Relaxed structures: Pm-3m TiIr3(100) on Fm-3m LaP(100)

5 cells of TiIr3(100) on 4 of LaP(100), with [02-1] along [011]; the film is strained by −0.4% and −0.4% in the plane and +0.4% along its normal. The learned potential PET-MAD placed the film on the substrate, for up to three pairs of terminations. DFT then relaxed up to 6 Å on each side of the interface, with the rest of the substrate held and the rest of the film rigid, and the same atoms of each slab alone.

The interface (45 Ir, 32 La, 32 P and 15 Ti atoms), relaxed in r2SCAN+rVV10:
124
Lattice="8.5556 0 0 0 8.5556 0 0 0 46.08" pbc="T T F"
P 4.277 0.009 6.588
P 8.554 0.009 6.588
La 2.141 2.151 6.639
La 6.419 2.151 6.639
P 4.277 4.287 6.588
P 8.554 4.287 6.588
La 2.141 6.429 6.639
La 6.419 6.429 6.639
P 2.133 2.144 9.55
P 6.411 2.144 9.55
P 2.133 6.421 9.55
P 6.411 6.421 9.55
La 0.003 0.008 9.582
La 4.281 0.008 9.582
La 0.003 4.286 9.582
La 4.281 4.286 9.582
P 0 0 12.562
P 4.278 0 12.562
La 2.139 2.139 12.562
La 6.417 2.139 12.562
P 0 4.278 12.562
P 4.278 4.278 12.562
La 2.139 6.417 12.562
La 6.417 6.417 12.562
La 0 0 15.587
La 4.278 0 15.587
P 2.139 2.139 15.587
P 6.417 2.139 15.587
La 0 4.278 15.587
La 4.278 4.278 15.587
P 2.139 6.417 15.587
P 6.417 6.417 15.587
P 0 0 18.612
P 4.278 0 18.612
La 2.139 2.139 18.612
La 6.417 2.139 18.612
P 0 4.278 18.612
P 4.278 4.278 18.612
La 2.139 6.417 18.612
La 6.417 6.417 18.612
La 0 0 21.637
La 4.278 0 21.637
P 2.139 2.139 21.637
P 6.417 2.139 21.637
La 0 4.278 21.637
La 4.278 4.278 21.637
P 2.139 6.417 21.637
P 6.417 6.417 21.637
La 2.144 2.126 24.622
La 6.412 2.127 24.622
P 0 4.271 24.607
P 4.278 4.27 24.621
La 2.145 6.413 24.622
La 6.413 6.415 24.622
P 0.001 8.548 24.621
P 4.278 8.548 24.638
La 0.001 4.26 27.52
La 4.28 4.262 27.54
La 0.002 8.54 27.54
La 4.278 8.538 27.604
P 2.129 2.116 27.907
P 6.411 2.132 27.907
P 2.145 6.387 27.908
P 6.43 6.406 27.908
Ir 6.052 0.827 29.947
Ir 3.428 1.75 29.948
Ir 5.129 6.76 29.947
Ir 2.506 7.681 29.948
Ir 0.889 2.544 29.954
Ir 6.846 3.366 29.954
Ir 1.711 5.143 29.954
Ir 7.668 5.965 29.954
Ir 4.279 4.254 30.171
Ir 0.001 8.531 30.171
Ir 0.001 4.254 31.819
Ti 4.279 8.532 31.846
Ir 1.777 0.843 31.858
Ti 7.701 1.724 31.899
Ir 5.146 2.478 31.858
Ti 2.531 3.399 31.9
Ti 6.026 5.109 31.899
Ir 3.412 6.03 31.858
Ti 0.856 6.784 31.899
Ir 6.78 7.665 31.859
Ir 5.992 0.825 33.816
Ir 3.429 1.689 33.816
Ir 0.86 2.543 33.819
Ir 6.846 3.395 33.819
Ir 4.279 4.254 33.797
Ir 1.711 5.113 33.819
Ir 7.698 5.964 33.819
Ir 5.128 6.819 33.816
Ir 2.566 7.683 33.816
Ir 0.001 8.532 33.797
Ir 1.712 0.831 35.745
Ti 7.699 1.689 35.685
Ir 5.135 2.542 35.745
Ti 2.566 3.4 35.685
Ir 0.001 4.253 35.745
Ti 5.988 5.111 35.685
Ir 3.424 5.964 35.745
Ti 0.855 6.822 35.685
Ir 6.846 7.675 35.745
Ti 4.277 8.533 35.685
Ir 5.992 0.831 37.671
Ir 3.427 1.686 37.673
Ir 0.858 2.542 37.671
Ir 6.849 3.397 37.673
Ir 4.28 4.253 37.671
Ir 1.716 5.108 37.673
Ir 7.703 5.964 37.671
Ir 5.138 6.819 37.673
Ir 2.569 7.675 37.671
Ir 0.005 8.53 37.673
Ti 7.704 1.69 39.471
Ti 2.57 3.401 39.471
Ti 5.992 5.112 39.471
Ti 0.859 6.823 39.471
Ti 4.281 8.534 39.471
Ir 1.716 0.829 39.578
Ir 5.138 2.54 39.578
Ir 0.005 4.251 39.578
Ir 3.427 5.962 39.578
Ir 6.85 7.674 39.578

The strained slab of Pm-3m TiIr3(100) alone (45 Ir and 15 Ti atoms), relaxed in r2SCAN+rVV10:
60
Lattice="8.5556 0 0 0 8.5556 0 0 0 23.04" pbc="T T F"
Ir 5.988 0.83 6.752
Ir 3.421 1.687 6.752
Ir 0.855 2.541 6.752
Ir 6.843 3.398 6.752
Ir 4.277 4.252 6.752
Ir 1.71 5.109 6.752
Ir 7.699 5.963 6.752
Ir 5.132 6.82 6.752
Ir 2.566 7.674 6.752
Ir 8.554 8.531 6.752
Ir 1.711 0.831 8.586
Ti 7.699 1.687 8.571
Ir 5.133 2.542 8.586
Ti 2.566 3.398 8.571
Ir 0 4.253 8.586
Ti 5.988 5.109 8.571
Ir 3.422 5.964 8.586
Ti 0.855 6.82 8.571
Ir 6.844 7.675 8.586
Ti 4.277 8.531 8.571
Ir 5.988 0.831 10.527
Ir 3.421 1.686 10.527
Ir 0.855 2.542 10.527
Ir 6.843 3.397 10.527
Ir 4.277 4.253 10.527
Ir 1.71 5.109 10.527
Ir 7.699 5.964 10.527
Ir 5.132 6.82 10.527
Ir 2.566 7.675 10.527
Ir 8.554 8.531 10.527
Ti 7.697 1.688 12.394
Ti 2.564 3.399 12.394
Ti 5.986 5.11 12.394
Ti 0.853 6.822 12.394
Ti 4.275 8.533 12.394
Ir 1.71 0.83 12.454
Ir 5.133 2.541 12.454
Ir -0.001 4.252 12.454
Ir 3.421 5.963 12.454
Ir 6.844 7.675 12.454
Ir 5.989 0.83 14.38
Ir 3.425 1.685 14.382
Ir 0.856 2.541 14.38
Ir 6.847 3.396 14.382
Ir 4.278 4.252 14.38
Ir 1.714 5.107 14.382
Ir 7.7 5.963 14.38
Ir 5.136 6.818 14.382
Ir 2.567 7.674 14.38
Ir 0.003 8.529 14.382
Ti 7.701 1.689 16.18
Ti 2.568 3.4 16.18
Ti 5.99 5.111 16.18
Ti 0.857 6.822 16.18
Ti 4.279 8.533 16.18
Ir 1.714 0.828 16.287
Ir 5.136 2.539 16.287
Ir 0.003 4.251 16.287
Ir 3.425 5.962 16.287
Ir 6.848 7.673 16.287

The interface (45 Ir, 32 La, 32 P and 15 Ti atoms), relaxed in r2SCAN+rVV10:
124
Lattice="8.5556 0 0 0 8.5556 0 0 0 46.08" pbc="T T F"
P 4.277 0.009 6.5
P 8.554 0.009 6.5
P 4.277 4.287 6.5
P 8.554 4.287 6.5
La 2.141 2.151 6.551
La 6.419 2.151 6.551
La 2.141 6.429 6.551
La 6.419 6.429 6.551
La 0.003 0.008 9.495
La 4.281 0.008 9.495
P 2.133 2.144 9.463
P 6.411 2.144 9.463
La 0.003 4.286 9.495
La 4.281 4.286 9.495
P 2.133 6.421 9.463
P 6.411 6.421 9.463
P 0 0 12.475
P 4.278 0 12.475
La 2.139 2.139 12.475
La 6.417 2.139 12.475
P 0 4.278 12.475
P 4.278 4.278 12.475
La 2.139 6.417 12.475
La 6.417 6.417 12.475
La 0 0 15.5
La 4.278 0 15.5
P 2.139 2.139 15.5
P 6.417 2.139 15.5
La 0 4.278 15.5
La 4.278 4.278 15.5
P 2.139 6.417 15.5
P 6.417 6.417 15.5
P 0 0 18.525
P 4.278 0 18.525
La 2.139 2.139 18.525
La 6.417 2.139 18.525
P 0 4.278 18.525
P 4.278 4.278 18.525
La 2.139 6.417 18.525
La 6.417 6.417 18.525
La 0 0 21.549
La 4.278 0 21.549
P 2.139 2.139 21.549
P 6.417 2.139 21.549
La 0 4.278 21.549
La 4.278 4.278 21.549
P 2.139 6.417 21.549
P 6.417 6.417 21.549
La 2.144 2.132 24.533
La 6.421 2.133 24.453
La 2.144 6.411 24.453
P 4.299 0.008 24.572
P 4.268 4.287 24.572
P 8.546 4.257 24.572
La 6.422 6.41 24.615
P 0.019 8.534 24.572
P 2.151 2.125 27.44
La 0.028 0.029 27.52
La 4.244 0 27.52
La 0.056 4.249 27.52
La 4.277 4.216 27.52
P 6.429 6.402 27.594
P 6.433 2.122 28.508
P 2.155 6.4 28.508
Ir 6.435 6.399 29.917
Ti 2.157 2.121 29.996
Ir 4.753 1.295 30.11
Ir 8.116 2.947 30.109
Ir 2.984 4.718 30.11
Ir 1.331 8.08 30.109
Ti 7.25 0.389 30.307
Ti 5.62 3.853 30.307
Ti 0.425 5.584 30.307
Ti 3.889 7.213 30.307
Ir 3.025 0.43 31.988
Ir 0.467 1.253 31.988
Ir 3.848 2.989 31.988
Ir 1.29 3.811 31.988
Ir 7.287 4.696 32.019
Ir 4.732 5.547 32.019
Ir 8.138 7.25 32.019
Ir 5.584 8.101 32.019
Ir 6.435 2.121 32.074
Ir 2.158 6.399 32.074
Ti 7.306 0.411 33.998
Ir 4.72 1.262 33.967
Ti 2.158 2.12 33.982
Ir 8.151 2.98 33.967
Ti 5.565 3.831 33.998
Ir 3.017 4.683 33.967
Ti 0.448 5.528 33.998
Ir 6.435 6.398 33.976
Ti 3.867 7.269 33.998
Ir 1.299 8.114 33.967
Ir 3.014 0.409 35.884
Ir 0.445 1.265 35.884
Ir 6.436 2.12 35.884
Ir 3.867 2.976 35.884
Ir 1.303 3.832 35.884
Ir 7.29 4.687 35.884
Ir 4.725 5.543 35.884
Ir 2.156 6.398 35.884
Ir 8.147 7.254 35.884
Ir 5.579 8.109 35.884
Ti 7.291 0.411 37.809
Ir 4.724 1.264 37.834
Ti 2.158 2.122 37.809
Ir 8.146 2.975 37.834
Ti 5.58 3.833 37.809
Ir 3.013 4.687 37.834
Ti 0.446 5.544 37.809
Ir 6.435 6.398 37.834
Ti 3.869 7.255 37.809
Ir 1.302 8.109 37.834
Ir 3.016 0.407 39.648
Ir 0.45 1.265 39.648
Ir 6.438 2.119 39.648
Ir 3.872 2.976 39.648
Ir 1.305 3.83 39.648
Ir 7.294 4.687 39.648
Ir 4.727 5.541 39.648
Ir 2.161 6.398 39.648
Ir 8.149 7.252 39.648
Ir 5.583 8.109 39.648

The strained slab of Pm-3m TiIr3(100) alone (45 Ir and 15 Ti atoms), relaxed in r2SCAN+rVV10:
60
Lattice="8.5556 0 0 0 8.5556 0 0 0 23.04" pbc="T T F"
Ir 4.727 1.267 6.793
Ir 8.149 2.978 6.793
Ir 3.016 4.689 6.793
Ir 6.438 6.401 6.793
Ir 1.305 8.112 6.793
Ti 7.293 0.413 6.884
Ti 2.159 2.125 6.884
Ti 5.582 3.836 6.884
Ti 0.448 5.547 6.884
Ti 3.87 7.258 6.884
Ir 3.016 0.412 8.665
Ir 0.449 1.268 8.665
Ir 6.438 2.123 8.665
Ir 3.871 2.979 8.665
Ir 1.304 3.835 8.665
Ir 7.293 4.69 8.665
Ir 4.727 5.546 8.665
Ir 2.16 6.401 8.665
Ir 8.149 7.257 8.665
Ir 5.582 8.112 8.665
Ti 7.293 0.412 10.641
Ir 4.727 1.268 10.608
Ti 2.16 2.124 10.641
Ir 8.149 2.979 10.608
Ti 5.582 3.835 10.641
Ir 3.016 4.69 10.608
Ti 0.449 5.546 10.641
Ir 6.438 6.401 10.608
Ti 3.871 7.257 10.641
Ir 1.304 8.113 10.608
Ir 3.016 0.412 12.523
Ir 0.448 1.268 12.523
Ir 6.439 2.123 12.523
Ir 3.87 2.979 12.523
Ir 1.305 3.834 12.523
Ir 7.292 4.69 12.523
Ir 4.727 5.546 12.523
Ir 2.159 6.401 12.523
Ir 8.15 7.257 12.523
Ir 5.581 8.112 12.523
Ti 7.293 0.414 14.448
Ti 2.16 2.125 14.448
Ti 5.582 3.836 14.448
Ti 0.449 5.547 14.448
Ti 3.871 7.258 14.448
Ir 4.727 1.267 14.474
Ir 8.149 2.978 14.474
Ir 3.015 4.689 14.474
Ir 6.438 6.401 14.474
Ir 1.304 8.112 14.474
Ir 3.018 0.41 16.287
Ir 0.452 1.268 16.287
Ir 6.44 2.121 16.287
Ir 3.874 2.979 16.287
Ir 1.307 3.833 16.287
Ir 7.297 4.69 16.287
Ir 4.729 5.544 16.287
Ir 2.163 6.401 16.287
Ir 8.152 7.255 16.287
Ir 5.585 8.112 16.287
